Relaxed point defects in Cu2Ga3Al3TeS9 (P1)

Each is one defect in a periodic cell, named by the atoms that it adds and removes. Nearby atoms may have rearranged, and its site needn't be the most stable one. Unless it was free, the lattice is the bulk crystal's, which may come from another functional.

Ga in place of one Al atom (Al8Cu6Ga10S27Te3, charge -1, atomic moments summing to 0.7 μB), loosely relaxed in r2SCAN:
54
Lattice="0.1601 -8.657 -4.9127 -0.0494 2.1937 -9.8321 11.8797 -0.0074 0.0046" pbc="T T T"
S 4.362 -5.382 -13.732
S 7.718 -6.549 -13.168
Ga 2.672 -4.379 -12.652
S 3.166 -2.171 -12.23
Al 9.39 -6.496 -11.718
S 6.501 -3.27 -11.724
S 9.991 -4.416 -11.194
S 1.893 -5.417 -10.773
Al 4.878 -2.125 -10.685
S 5.461 -6.456 -10.269
S 5.358 0.022 -10.257
Cu 8.226 -3.32 -10.217
S 8.834 -7.586 -9.71
S 8.686 -1.098 -9.669
Te 0.516 -2.315 -9.486
Cu 3.675 -5.375 -9.342
Cu 3.602 1.119 -9.311
S 4.28 -3.236 -8.819
Al 7.012 -6.487 -8.664
Al 6.89 0.006 -8.64
S 7.684 -4.395 -8.257
Ga 10.494 -1.129 -8.194
Ga 10.575 -7.617 -8.146
Ga 2.527 -2.224 -7.837
S 11.186 -5.407 -7.743
S 11.067 1.078 -7.722
S 3.1 -6.392 -7.322
S 2.975 0.056 -7.321
S 6.451 -7.623 -6.819
Al 9.349 -4.331 -6.799
S 6.336 -1.108 -6.783
Ga 1.236 -5.299 -6.396
Ga 1.123 1.151 -6.386
S 9.916 -2.224 -6.302
S 1.85 -3.212 -5.887
Al 4.894 -6.414 -5.757
Al 4.746 0.073 -5.74
S 5.425 -4.289 -5.389
Cu 8.204 -7.652 -5.336
Cu 8.114 -1.173 -5.334
S 8.76 -5.437 -4.819
Te 0.563 -6.724 -4.365
Cu 3.621 -3.251 -4.421
Te 0.442 -0.306 -4.367
S 4.156 -1.076 -3.906
Al 6.958 -4.312 -3.769
S 7.434 -2.159 -3.383
Ga 10.483 -5.425 -3.224
S 10.905 -3.242 -2.859
Ga 2.521 -0.016 -2.774
Ga 9.131 -2.163 -1.922
Ga 1.254 -2.95 -1.773
S 9.833 -0.066 -1.367
S 1.84 -0.905 -0.827

Al in place of one S atom (Al10Cu6Ga9S26Te3, charge +1), loosely relaxed in r2SCAN:
54
Lattice="0.1601 -8.657 -4.9127 -0.0494 2.1937 -9.8321 11.8797 -0.0074 0.0046" pbc="T T T"
S 4.212 -5.399 -13.747
S 7.703 -6.541 -13.126
Ga 2.56 -4.315 -12.689
S 3.096 -2.104 -12.191
Al 9.372 -6.437 -11.684
S 6.415 -3.294 -11.69
S 9.989 -4.392 -11.106
S 1.884 -5.376 -10.775
Al 4.861 -2.088 -10.637
S 5.454 -6.459 -10.222
Cu 8.167 -3.352 -10.188
S 5.372 0.038 -10.207
Te 0.425 -2.309 -9.597
S 8.68 -1.156 -9.53
Cu 3.531 1.093 -9.375
Cu 3.663 -5.364 -9.347
S 4.239 -3.224 -8.783
Al 6.999 -6.489 -8.604
Al 6.885 0.014 -8.564
S 7.677 -4.392 -8.167
Ga 10.419 -7.706 -8.057
Ga 10.545 -1.124 -8.121
Ga 2.483 -2.094 -8.006
S 11.132 -5.517 -7.718
S 11.044 1.09 -7.737
S 3.092 -6.396 -7.312
S 2.991 0.079 -7.331
S 6.475 -7.644 -6.761
Al 9.31 -4.491 -6.68
S 6.387 -1.147 -6.72
Ga 1.148 1.255 -6.557
Ga 1.163 -5.501 -6.359
S 10.093 -2.378 -6.077
S 1.846 -3.296 -5.989
Al 4.888 -6.44 -5.728
Al 4.796 0.064 -5.713
S 5.349 -4.302 -5.377
Cu 8.297 -7.809 -5.337
Cu 8.17 -1.227 -5.252
S 8.642 1.037 -4.78
S 8.727 -5.521 -4.719
Al 0.187 -2.666 -4.51
Cu 3.565 -3.266 -4.393
Te 0.516 0.003 -4.346
Te 0.329 -6.4 -4.135
S 4.171 -1.112 -3.907
Al 6.893 -4.381 -3.772
S 7.501 -2.267 -3.328
Ga 10.133 -4.843 -2.822
Ga 2.638 -0.018 -2.718
Ga 1.177 -2.979 -2.054
Al 9.163 -2.482 -1.878
S 9.903 -0.363 -1.372
S 1.783 -1.06 -0.942

Al in place of one S atom (Al10Cu6Ga9S26Te3, charge +3), loosely relaxed in r2SCAN:
54
Lattice="0.1601 -8.657 -4.9127 -0.0494 2.1937 -9.8321 11.8797 -0.0074 0.0046" pbc="T T T"
S 4.339 -5.344 -13.76
S 7.714 -6.51 -13.152
Ga 2.564 -4.366 -12.704
Al 9.461 -6.453 -11.753
S 6.471 -3.136 -11.614
Ga 1.002 -0.925 -11.323
S 9.991 -4.366 -11.171
S 1.894 -5.367 -10.786
Al 4.682 -2.117 -10.735
S 5.483 -6.464 -10.272
S 5.315 0.081 -10.292
Cu 8.255 -3.31 -10.157
S 8.919 -7.561 -9.723
S 8.707 -1.05 -9.691
Cu 3.691 -5.351 -9.389
Te 0.449 -2.457 -9.335
Cu 3.52 1.163 -9.309
Al 7.111 -6.435 -8.77
S 4.277 -3.205 -8.84
Al 6.968 0.028 -8.638
S 7.642 -4.356 -8.217
Ga 10.689 -7.603 -8.14
Ga 10.486 -1.081 -8.144
S 11.205 -5.38 -7.772
Ga 2.551 -2.212 -7.8
S 11.114 1.11 -7.771
S 3.054 -6.47 -7.425
S 3.017 0.058 -7.301
S 6.328 -1.186 -6.866
S 6.549 -7.624 -6.833
Al 9.363 -4.311 -6.831
Ga 1.224 -5.298 -6.408
Ga 1.15 1.204 -6.411
S 9.957 -2.224 -6.251
Al 4.724 -6.486 -5.871
S 1.92 -3.239 -5.872
Cu 8.233 -0.871 -5.779
Al 4.837 0.08 -5.792
S 5.435 -4.405 -5.452
Cu 8.287 -7.619 -5.282
S 8.852 -5.403 -4.784
Te 0.485 -0.355 -4.454
Te 0.536 -6.769 -4.417
Cu 3.696 -3.325 -4.425
Al 6.755 -5.234 -3.927
S 4.416 -1.168 -3.839
Ga 10.575 -5.401 -3.173
S 10.953 -3.162 -2.822
Ga 2.52 -0.114 -2.845
S 2.98 -4.263 -2.432
Al 6.415 -1.275 -2.392
Al 9.052 -2.03 -1.885
S 9.921 -0.02 -1.353
S 1.817 -1.074 -0.934

Al in place of one S atom (Al10Cu6Ga9S26Te3, charge +5), loosely relaxed in r2SCAN:
54
Lattice="0.1601 -8.657 -4.9127 -0.0494 2.1937 -9.8321 11.8797 -0.0074 0.0046" pbc="T T T"
S 4.39 -5.313 -13.832
S 7.72 -6.505 -13.139
Ga 2.561 -4.452 -12.755
S 3.061 -2.173 -12.283
Al 9.496 -6.47 -11.775
S 6.579 -3.257 -11.606
Ga 1.27 -1.052 -11.3
S 10.091 -4.411 -11.154
S 1.882 -5.397 -10.831
Al 4.765 -2.331 -10.737
S 5.456 -6.435 -10.323
S 5.471 -0.113 -10.295
Cu 8.328 -3.444 -10.133
S 8.878 -7.571 -9.78
S 8.843 -1.156 -9.65
Cu 3.724 1.186 -9.502
Cu 3.662 -5.339 -9.442
Te 0.542 -2.526 -9.324
Al 7.094 -6.417 -8.855
S 4.342 -3.272 -8.786
Al 7.115 0.025 -8.605
Ga 10.637 -7.584 -8.239
S 7.615 -4.374 -8.189
Ga 10.602 -1.183 -8.034
S 11.181 -5.389 -7.801
Ga 2.616 -2.232 -7.794
S 11.123 1.056 -7.837
S 3 -6.407 -7.452
S 3.047 0.082 -7.412
S 6.338 -1.192 -6.898
S 6.482 -7.501 -6.805
Al 9.358 -4.349 -6.829
Ga 1.166 1.183 -6.491
Ga 1.184 -5.254 -6.432
S 9.962 -2.281 -6.181
Al 4.667 -6.299 -5.879
S 1.894 -3.205 -5.862
Cu 8.255 -0.881 -5.85
Al 4.84 0.133 -5.896
S 5.483 -4.286 -5.412
Cu 8.205 -7.554 -5.206
S 8.883 -5.392 -4.757
Te 0.552 -6.829 -4.497
Te 0.381 -0.361 -4.538
Cu 3.649 -3.363 -4.44
Al 6.781 -5.213 -3.911
S 4.162 -1.103 -3.922
Ga 10.639 -5.489 -3.177
Ga 2.296 0.01 -2.914
S 11.27 -3.236 -2.839
Al 5.204 -0.751 -1.988
S 9.684 -0.014 -1.489
Al 9.941 -2.149 -1.405
S 1.904 -1.111 -0.98

Al in place of one S atom (Al10Cu6Ga9S26Te3, charge -1), loosely relaxed in r2SCAN:
54
Lattice="0.1601 -8.657 -4.9127 -0.0494 2.1937 -9.8321 11.8797 -0.0074 0.0046" pbc="T T T"
S 4.352 -5.366 -13.703
S 7.695 -6.535 -13.146
Ga 2.578 -4.417 -12.699
S 3.136 -2.186 -12.212
Al 9.398 -6.41 -11.734
S 6.471 -3.253 -11.727
S 10.022 -4.321 -11.343
S 1.857 -5.46 -10.776
Al 4.869 -2.131 -10.654
S 5.433 -6.466 -10.298
Cu 8.257 -3.275 -10.295
S 5.376 0.004 -10.226
S 8.823 -7.542 -9.734
S 8.722 -1.032 -9.728
Te 0.472 -2.36 -9.454
Cu 3.651 -5.4 -9.361
Cu 3.678 1.112 -9.215
S 4.254 -3.27 -8.804
Al 6.983 -6.459 -8.693
Al 6.928 0.006 -8.634
S 7.681 -4.363 -8.337
Ga 10.463 -1.134 -8.193
Ga 10.501 -7.544 -8.112
S 11.166 -5.361 -7.756
Ga 2.494 -2.263 -7.828
S 11.055 1.054 -7.691
S 3.087 -6.419 -7.337
S 2.949 0.012 -7.299
S 6.37 -7.609 -6.864
Al 9.283 -4.336 -6.81
S 6.358 -1.117 -6.785
Ga 1.209 -5.381 -6.39
Ga 1.1 1.099 -6.381
S 9.892 -2.237 -6.274
S 1.8 -3.274 -5.876
Al 4.755 0.055 -5.756
Al 4.869 -6.401 -5.742
S 5.404 -4.277 -5.378
Cu 8.032 -7.592 -5.301
Cu 8.1 -1.152 -5.277
S 8.699 -5.42 -4.862
Te 0.58 -6.958 -4.474
Cu 3.581 -3.288 -4.419
Te 0.374 -0.335 -4.267
S 4.131 -1.11 -3.947
Al 6.964 -4.274 -3.76
Ga 10.632 -5.323 -3.429
S 7.418 -2.129 -3.32
Al 11.23 -2.965 -3.106
Ga 2.566 -0.05 -2.746
Al 9.214 -2 -1.974
Ga 1.337 -3.053 -1.74
S 9.701 0.107 -1.321
S 2.01 -1.084 -0.85

Al in place of one S atom (Al10Cu6Ga9S26Te3, charge -3), loosely relaxed in r2SCAN:
54
Lattice="0.1601 -8.657 -4.9127 -0.0494 2.1937 -9.8321 11.8797 -0.0074 0.0046" pbc="T T T"
S 4.361 -5.319 -13.794
S 7.662 -6.526 -13.113
Ga 2.676 -4.216 -12.789
S 6.466 -3.239 -11.754
Al 9.42 -6.468 -11.748
S 10.002 -4.355 -11.364
Ga 1.218 -0.935 -11.42
S 1.976 -4.979 -10.848
Ga 1.379 -7.243 -10.688
Al 4.889 -2.068 -10.678
S 5.422 -6.442 -10.303
Cu 8.255 -3.293 -10.319
S 5.414 0.057 -10.225
S 8.676 -1.079 -9.625
Cu 3.681 -5.287 -9.371
Te 0.491 -2.405 -9.304
Cu 3.676 1.123 -9.197
S 4.341 -3.169 -8.79
Al 7 -6.508 -8.736
Al 6.913 0.012 -8.589
S 7.689 -4.417 -8.366
Ga 10.541 -7.78 -8.111
Ga 10.508 -1.039 -8.134
S 11.18 -5.525 -7.815
Ga 2.576 -2.166 -7.778
S 11.074 1.072 -7.549
S 3.032 -6.492 -7.447
S 2.949 0.074 -7.278
S 6.384 -7.63 -6.9
Al 9.326 -4.414 -6.88
S 6.348 -1.094 -6.74
Ga 1.223 -5.405 -6.455
S 9.844 -2.306 -6.345
Al 4.831 -6.424 -5.862
S 1.871 -3.32 -5.904
Al 4.694 0.086 -5.799
S 5.416 -4.309 -5.436
Cu 8.013 -7.615 -5.294
Cu 8.117 -1.193 -5.275
S 8.719 -5.45 -4.899
S 8.661 1.063 -4.814
Te 0.621 -6.929 -4.486
Cu 3.652 -3.212 -4.485
Te 0.176 -0.86 -4.244
S 4.121 -1.047 -3.958
Al 6.977 -4.302 -3.814
Ga 10.643 -5.322 -3.426
S 7.446 -2.179 -3.323
Al 11.199 -3.022 -2.948
Ga 2.355 -0.182 -2.851
S 3.244 -4.189 -2.423
Al 9.181 -2.141 -1.839
S 9.65 0.009 -1.28
S 2.002 -1.114 -0.835

Al in place of one S atom (Al10Cu6Ga9S26Te3, charge +2, atomic moments summing to 0.4 μB), loosely relaxed in r2SCAN:
54
Lattice="0.1601 -8.657 -4.9127 -0.0494 2.1937 -9.8321 11.8797 -0.0074 0.0046" pbc="T T T"
S 4.355 -5.361 -13.777
S 7.71 -6.505 -13.157
Ga 2.597 -4.369 -12.711
Al 9.443 -6.452 -11.749
S 6.494 -3.181 -11.6
Ga 1.063 -0.941 -11.319
S 10.005 -4.374 -11.162
S 1.892 -5.355 -10.797
Al 4.736 -2.098 -10.732
S 5.394 0.087 -10.393
S 5.469 -6.45 -10.272
Cu 8.279 -3.306 -10.13
S 8.89 -7.547 -9.73
S 8.758 -1.069 -9.625
Cu 3.677 -5.345 -9.383
Cu 3.576 1.133 -9.37
Te 0.449 -2.435 -9.305
Al 7.087 -6.447 -8.754
S 4.273 -3.195 -8.847
Al 6.976 0.036 -8.682
S 7.641 -4.365 -8.205
Ga 10.641 -7.58 -8.13
Ga 10.466 -1.111 -8.044
S 11.181 -5.356 -7.751
Ga 2.554 -2.197 -7.796
S 11.095 1.101 -7.755
S 3.039 -6.46 -7.416
S 3.006 0.082 -7.332
S 6.55 -7.663 -6.858
S 6.3 -1.145 -6.898
Al 9.34 -4.307 -6.792
Ga 1.22 -5.287 -6.406
Ga 1.138 1.214 -6.415
S 9.892 -2.231 -6.15
Al 4.754 -6.512 -5.894
S 1.917 -3.226 -5.868
Al 4.805 0.093 -5.795
Cu 8.13 -0.909 -5.652
S 5.43 -4.413 -5.459
Cu 8.274 -7.612 -5.291
S 8.848 -5.413 -4.762
Te 0.418 -0.317 -4.465
Te 0.553 -6.762 -4.405
Cu 3.697 -3.31 -4.433
Al 6.757 -5.181 -3.909
S 4.308 -1.119 -3.874
Ga 10.589 -5.394 -3.155
Ga 2.456 -0.106 -2.878
S 11.018 -3.177 -2.783
Al 6.526 -1.376 -2.675
S 3.039 -4.278 -2.432
Al 9.1 -2.077 -1.856
S 9.921 -0.009 -1.347
S 1.825 -1.072 -0.934

Al in place of one Te atom (Al10Cu6Ga9S27Te2, charge +1), loosely relaxed in r2SCAN:
54
Lattice="0.1601 -8.657 -4.9127 -0.0494 2.1937 -9.8321 11.8797 -0.0074 0.0046" pbc="T T T"
S 3.984 -5.321 -13.955
S 7.74 -6.459 -13.204
Ga 3.574 -4.283 -12.053
S 3.028 -1.944 -12.149
Al 9.358 -6.424 -11.698
S 6.202 -3.191 -11.683
Ga 1.067 -0.935 -11.284
S 9.883 -4.341 -11.201
S 1.789 -5.271 -10.949
Al 4.736 -1.852 -10.561
S 5.456 -6.461 -10.331
Cu 8.07 -3.263 -10.279
S 5.309 0.239 -10.229
S 8.798 -7.578 -9.742
S 8.694 -1.023 -9.743
Cu 3.669 -5.223 -9.602
Te 0.433 -2.448 -9.303
Cu 3.42 1.086 -9.263
S 4.218 -3.158 -8.784
Al 7.009 -6.418 -8.691
Al 6.883 0.116 -8.648
Ga 10.576 -7.451 -8.274
S 7.632 -4.317 -8.279
Ga 10.433 -1.076 -8.187
S 11.104 1.211 -7.841
S 11.154 -5.338 -7.728
Ga 2.431 -2.395 -7.608
S 3.205 -6.368 -7.495
S 2.925 -0.033 -7.298
S 6.519 -7.574 -6.837
Al 9.312 -4.274 -6.813
S 6.354 -1.075 -6.821
Ga 1.17 1.226 -6.455
Ga 1.237 -5.753 -6.264
S 9.894 -2.153 -6.299
Al 4.931 -6.35 -5.84
S 1.724 -3.518 -5.754
Al 4.744 0.047 -5.751
Cu 8.274 -7.541 -5.342
S 5.424 -4.24 -5.33
Cu 8.081 -1.168 -5.31
Al 11.988 -7.729 -5.058
S 8.786 -5.341 -4.803
Te 0.411 -0.243 -4.452
Cu 3.568 -3.257 -4.434
S 4.161 -1.107 -3.901
Al 6.984 -4.268 -3.737
Ga 10.681 -6.032 -3.461
S 7.674 -2.17 -3.263
S 11.214 -3.399 -2.85
Ga 2.528 0.058 -2.897
Al 9.453 -2.266 -1.935
S 9.981 0.027 -1.39
S 1.645 -0.891 -0.883

Al in place of one Te atom (Al10Cu6Ga9S27Te2, charge +3), loosely relaxed in r2SCAN:
54
Lattice="0.1601 -8.657 -4.9127 -0.0494 2.1937 -9.8321 11.8797 -0.0074 0.0046" pbc="T T T"
S 4.069 -5.417 -13.929
S 7.704 -6.421 -13.223
S 3.067 -2.02 -12.155
Ga 3.526 -4.351 -12.095
Al 9.378 -6.39 -11.817
S 6.243 -3.205 -11.685
S 10.04 -4.326 -11.224
Ga 1.139 -1.083 -11.249
S 1.822 -5.284 -10.907
Al 4.762 -1.92 -10.509
S 5.407 -6.457 -10.295
Cu 8.171 -3.254 -10.344
S 5.333 0.189 -10.263
S 8.853 -7.505 -9.817
S 8.682 -0.992 -9.76
Cu 3.627 -5.277 -9.458
Te 0.435 -2.515 -9.266
Cu 3.478 1.012 -9.235
Al 7.019 -6.39 -8.727
S 4.231 -3.211 -8.722
Al 6.857 0.128 -8.636
Ga 10.611 -7.432 -8.329
S 7.703 -4.29 -8.338
Ga 10.457 -1.048 -8.27
S 11.185 1.321 -7.989
S 11.212 -5.376 -7.615
Ga 2.449 -2.47 -7.541
S 3.064 -6.434 -7.365
S 2.941 -0.086 -7.292
S 6.531 -7.553 -6.873
Al 9.357 -4.199 -6.856
S 6.375 -1.08 -6.826
Ga 1.245 1.231 -6.476
S 9.934 -2.08 -6.345
Ga 1.127 -5.826 -6.059
Al 4.907 -6.394 -5.835
Al 4.772 0.038 -5.751
S 1.674 -3.574 -5.662
Cu 8.237 -7.546 -5.356
S 5.378 -4.26 -5.384
Cu 8.119 -1.105 -5.353
Al 0.24 -8.258 -5.158
S 8.726 -5.332 -4.83
Te 0.41 -0.247 -4.51
Cu 3.558 -3.261 -4.437
S 4.21 -1.138 -3.909
Al 6.852 -4.219 -3.734
S 7.653 -2.145 -3.342
Ga 10.131 -5.171 -3.097
Ga 2.552 0.015 -2.99
S 11.169 -3.184 -2.84
Al 9.313 -2.12 -1.889
S 9.947 0.064 -1.413
S 1.758 -1.052 -0.971

Al in place of one Te atom (Al10Cu6Ga9S27Te2, charge -1), loosely relaxed in r2SCAN:
54
Lattice="0.1601 -8.657 -4.9127 -0.0494 2.1937 -9.8321 11.8797 -0.0074 0.0046" pbc="T T T"
S 4.392 -5.365 -13.696
S 7.746 -6.513 -13.218
Ga 2.303 -4.783 -12.974
S 2.871 -2.14 -12.256
Al 9.354 -6.415 -11.689
S 6.363 -3.156 -11.73
Ga 1.137 -0.92 -11.356
S 9.87 -4.327 -11.217
S 1.923 -5.426 -10.769
Al 4.671 -2.067 -10.732
S 5.495 -6.461 -10.3
Cu 8.108 -3.213 -10.257
S 5.255 0.058 -10.271
S 8.837 -7.552 -9.698
S 8.717 -0.996 -9.743
Cu 3.713 -5.384 -9.365
Te 0.449 -2.383 -9.337
Cu 3.511 1.191 -9.298
S 4.216 -3.219 -8.842
Al 7.013 -6.426 -8.664
Al 6.847 0.063 -8.698
S 7.617 -4.307 -8.282
Ga 10.612 -7.468 -8.182
Ga 10.454 -1.032 -8.195
S 11.128 -5.289 -7.852
Ga 2.496 -2.322 -7.707
S 11.092 1.207 -7.748
S 3.205 -6.41 -7.351
S 2.94 0.008 -7.3
Al 9.313 -4.261 -6.85
S 6.542 -7.571 -6.801
S 6.357 -1.072 -6.82
Ga 1.151 -5.589 -6.316
S 9.901 -2.145 -6.328
Ga 1.137 1.171 -6.345
S 1.76 -3.396 -5.847
Al 4.938 -6.405 -5.725
Al 4.753 0.072 -5.75
Cu 8.323 -7.553 -5.335
S 5.406 -4.244 -5.321
Cu 8.111 -1.107 -5.337
S 8.757 -5.296 -4.838
Al 0.392 -7.316 -4.708
Cu 3.542 -3.274 -4.399
Te 0.417 -0.293 -4.362
S 4.17 -1.109 -3.918
Al 6.99 -4.212 -3.739
Ga 10.645 -5.829 -3.444
S 7.705 -2.105 -3.29
S 11.174 -3.338 -2.831
Ga 2.568 0.033 -2.836
Al 9.447 -2.152 -1.901
S 10.07 0.068 -1.288
S 1.732 -0.929 -0.888

Al in place of one Te atom (Al10Cu6Ga9S27Te2, charge -3), loosely relaxed in r2SCAN:
54
Lattice="0.1601 -8.657 -4.9127 -0.0494 2.1937 -9.8321 11.8797 -0.0074 0.0046" pbc="T T T"
S 4.242 -5.298 -13.736
S 7.756 -6.511 -13.205
Ga 2.051 -4.491 -13.159
Al 9.406 -6.391 -11.718
S 6.388 -3.165 -11.716
Ga 1.15 -0.924 -11.359
S 10.004 -4.344 -11.282
S 1.911 -5.361 -10.85
Al 4.714 -2.032 -10.724
S 5.464 -6.418 -10.297
Cu 8.211 -3.304 -10.319
S 5.308 0.086 -10.243
S 8.832 -7.539 -9.726
S 8.711 -1.042 -9.731
Cu 3.636 -5.371 -9.359
Te 0.481 -2.421 -9.335
Cu 3.546 1.213 -9.305
S 4.231 -3.198 -8.852
Al 7 -6.425 -8.681
Al 6.889 0.062 -8.677
S 7.612 -4.318 -8.313
Ga 10.601 -7.437 -8.183
Ga 10.454 -1.133 -8.174
S 11.073 1.089 -7.764
S 11.101 -5.312 -7.714
Ga 2.529 -2.289 -7.686
S 3.138 -6.374 -7.311
S 2.957 0.063 -7.319
S 6.518 -7.551 -6.812
Al 9.261 -4.346 -6.812
S 6.353 -1.049 -6.8
Ga 1.152 1.243 -6.367
S 9.848 -2.213 -6.314
Al 4.87 -6.407 -5.757
S 1.793 -3.275 -5.829
Al 4.738 0.123 -5.768
Ga 1.042 -5.588 -5.713
Cu 8.284 -7.54 -5.333
S 5.406 -4.256 -5.329
Cu 8.108 -1.106 -5.306
Al 0.28 -7.825 -4.817
S 8.803 -5.343 -4.806
Cu 3.573 -3.206 -4.409
Te 0.415 -0.243 -4.387
S 4.181 -1.028 -3.922
Al 7.02 -4.302 -3.781
Ga 11.145 -5.856 -3.537
S 7.661 -2.178 -3.311
S 11.188 -3.241 -2.799
Ga 2.55 0.098 -2.845
S 3.01 -4.213 -2.394
Al 9.403 -2.194 -1.923
S 9.909 -0.023 -1.393
S 1.781 -0.988 -0.912

Al in place of one Te atom (Al10Cu6Ga9S27Te2, charge +2, atomic moments summing to 0.7 μB), loosely relaxed in r2SCAN:
54
Lattice="0.1601 -8.657 -4.9127 -0.0494 2.1937 -9.8321 11.8797 -0.0074 0.0046" pbc="T T T"
S 3.806 -5.291 -14
S 7.728 -6.434 -13.204
S 3.048 -1.955 -12.139
Ga 3.618 -4.294 -12.038
Al 9.362 -6.39 -11.724
S 6.183 -3.205 -11.684
Ga 1.083 -0.985 -11.289
S 9.909 -4.309 -11.224
S 1.827 -5.255 -10.918
Al 4.733 -1.849 -10.528
S 5.436 -6.457 -10.299
Cu 8.084 -3.288 -10.297
S 5.313 0.246 -10.228
S 8.82 -7.554 -9.758
S 8.689 -1.017 -9.756
Cu 3.655 -5.242 -9.514
Te 0.43 -2.467 -9.297
Cu 3.433 1.09 -9.256
S 4.23 -3.164 -8.752
Al 7.013 -6.422 -8.688
Al 6.878 0.133 -8.638
Ga 10.596 -7.467 -8.285
S 7.671 -4.318 -8.303
Ga 10.444 -1.059 -8.229
S 11.145 1.295 -7.907
S 11.187 -5.367 -7.675
Ga 2.435 -2.399 -7.597
S 3.129 -6.413 -7.455
S 2.938 -0.036 -7.296
S 6.517 -7.573 -6.831
Al 9.334 -4.246 -6.818
S 6.366 -1.067 -6.818
Ga 1.215 1.253 -6.451
S 9.908 -2.117 -6.325
Ga 1.193 -5.737 -6.206
Al 4.904 -6.374 -5.843
S 1.729 -3.52 -5.716
Al 4.753 0.046 -5.746
S 5.422 -4.262 -5.352
Cu 8.278 -7.542 -5.345
Cu 8.098 -1.149 -5.317
Al 11.956 -7.927 -4.992
S 8.786 -5.336 -4.825
Te 0.403 -0.255 -4.489
Cu 3.59 -3.265 -4.427
S 4.187 -1.117 -3.895
Al 6.961 -4.27 -3.745
Ga 10.678 -5.809 -3.449
S 7.661 -2.175 -3.292
S 11.215 -3.391 -2.882
Ga 2.513 0.01 -2.932
Al 9.421 -2.272 -1.949
S 9.958 0.002 -1.409
S 1.649 -0.941 -0.912

Al in place of one Te atom (Al10Cu6Ga9S27Te2, charge -2, atomic moments summing to 0.4 μB), loosely relaxed in r2SCAN:
54
Lattice="0.1601 -8.657 -4.9127 -0.0494 2.1937 -9.8321 11.8797 -0.0074 0.0046" pbc="T T T"
S 4.396 -5.373 -13.702
S 7.747 -6.53 -13.207
Ga 2.374 -4.59 -12.926
S 2.939 -2.106 -12.255
Al 9.379 -6.43 -11.705
S 6.362 -3.201 -11.738
Ga 1.155 -0.927 -11.385
S 9.872 -4.337 -11.209
S 1.94 -5.406 -10.763
Al 4.713 -2.055 -10.741
S 5.489 -6.451 -10.316
Cu 8.102 -3.259 -10.263
S 5.311 0.052 -10.272
S 8.829 -7.562 -9.72
S 8.717 -1.032 -9.733
Te 0.461 -2.397 -9.354
Cu 3.709 -5.391 -9.347
Cu 3.559 1.178 -9.332
S 4.225 -3.21 -8.866
Al 7.006 -6.45 -8.682
Al 6.883 0.046 -8.693
S 7.593 -4.336 -8.276
Ga 10.581 -7.514 -8.162
Ga 10.455 -1.076 -8.162
S 11.103 -5.332 -7.804
Ga 2.526 -2.25 -7.756
S 11.065 1.124 -7.714
S 3.17 -6.417 -7.335
S 2.953 0.064 -7.324
S 6.511 -7.591 -6.828
Al 9.284 -4.324 -6.831
S 6.354 -1.083 -6.826
S 9.87 -2.209 -6.315
Ga 1.131 1.201 -6.348
Ga 1.171 -5.465 -6.21
S 1.807 -3.278 -5.894
Al 4.752 0.086 -5.781
Al 4.904 -6.444 -5.747
Cu 8.265 -7.577 -5.342
S 5.381 -4.292 -5.338
Cu 8.1 -1.125 -5.324
S 8.759 -5.354 -4.817
Al 0.478 -7.036 -4.52
Cu 3.558 -3.248 -4.416
Te 0.426 -0.279 -4.37
S 4.182 -1.075 -3.945
Al 6.972 -4.287 -3.771
Ga 10.704 -5.683 -3.374
S 7.646 -2.187 -3.331
S 11.141 -3.289 -2.817
Ga 2.557 0.009 -2.824
Al 9.37 -2.155 -1.924
S 9.897 -0.024 -1.385
S 1.804 -1.023 -0.928

Al in place of one Cu atom (Al10Cu5Ga9S27Te3, charge +2), loosely relaxed in r2SCAN:
54
Lattice="0.1601 -8.657 -4.9127 -0.0494 2.1937 -9.8321 11.8797 -0.0074 0.0046" pbc="T T T"
S 4.314 -5.391 -13.732
S 7.701 -6.51 -13.159
Ga 2.568 -4.444 -12.717
Al 9.38 -6.46 -11.717
S 6.401 -3.282 -11.729
Ga 1.066 -0.929 -11.308
S 9.964 -4.362 -11.181
S 1.869 -5.37 -10.777
Al 4.895 -2.059 -10.642
S 5.356 0.073 -10.279
S 5.448 -6.454 -10.246
Cu 8.158 -3.29 -10.236
S 8.835 -7.562 -9.71
S 8.718 -1.062 -9.715
Cu 3.651 -5.392 -9.355
Te 0.464 -2.459 -9.326
Cu 3.567 1.117 -9.338
S 4.25 -3.242 -8.847
Al 7.029 -6.454 -8.661
Al 6.913 0.048 -8.664
Ga 10.56 -7.591 -8.154
S 7.665 -4.353 -8.24
Ga 10.448 -1.085 -8.156
Ga 2.585 -2.142 -7.85
S 11.061 1.109 -7.754
S 11.201 -5.386 -7.746
S 3.083 -6.461 -7.347
S 2.974 0.092 -7.321
S 6.479 -7.594 -6.803
Al 9.348 -4.297 -6.803
S 6.368 -1.124 -6.816
Ga 1.214 -5.407 -6.407
Ga 1.095 1.204 -6.417
S 9.943 -2.207 -6.279
S 1.889 -3.257 -5.872
Al 4.86 -6.487 -5.778
Al 4.811 0.104 -5.827
Cu 8.236 -7.652 -5.317
S 5.4 -4.284 -5.325
Cu 8.132 -1.132 -5.34
S 8.792 -5.415 -4.8
Te 0.516 -6.816 -4.405
Al 3.642 -3.24 -4.436
Te 0.405 -0.295 -4.434
S 4.192 -1.112 -3.93
Al 7.058 -4.304 -3.691
S 7.624 -2.189 -3.345
Ga 10.522 -5.442 -3.219
S 11.127 -3.231 -2.844
Ga 2.418 -0.068 -2.833
S 3.042 -4.264 -2.436
Al 9.292 -2.136 -1.878
S 9.884 -0.042 -1.364
S 1.812 -1.078 -0.912
